Relaxed crystal structures

Gd2Pt11 (P6/mmm), relaxed in PBE:
{"group": "P6/mmm", "cell": {"a": 5.406, "c": 9.134}, "sites": [["Gd", "2e", 0, 0, 0.2987], ["Pt", "1a", 0, 0, 0], ["Pt", "3f", 0.5, 0, 0], ["Pt", "3g", 0.5, 0, 0.5], ["Pt", "4h", "1/3", "2/3", 0.2528]]}

GdPt8 (R-3m), relaxed in PBE:
{"group": "R-3m", "cell": {"a": 5.401, "c": 19.802}, "sites": [["Gd", "3a", 0, 0, 0], ["Pt", "6c", 0, 0, 0.3336], ["Pt", "18h", 0.5029, 0.4971, 0.1106]]}

GdPt (Pnma), relaxed in PBE:
{"group": "Pnma", "cell": {"a": 7.187, "b": 4.529, "c": 5.644}, "sites": [["Gd", "4c", 0.1823, 0.25, 0.1411], ["Pt", "4c", 0.0437, 0.25, 0.6549]]}

Gd2Pt17 (P-6m2), relaxed in PBE:
{"group": "P-6m2", "cell": {"a": 5.422, "c": 13.455}, "sites": [["Gd", "2g", 0, 0, 0.3183], ["Pt", "1c", "1/3", "2/3", 0], ["Pt", "3j", 0.8348, 0.1652, 0], ["Pt", "6n", 0.499, 0.501, 0.174], ["Pt", "2h", "1/3", "2/3", 0.3384], ["Pt", "2i", "2/3", "1/3", 0.337], ["Pt", "3k", 0.5004, 0.4996, 0.5]]}
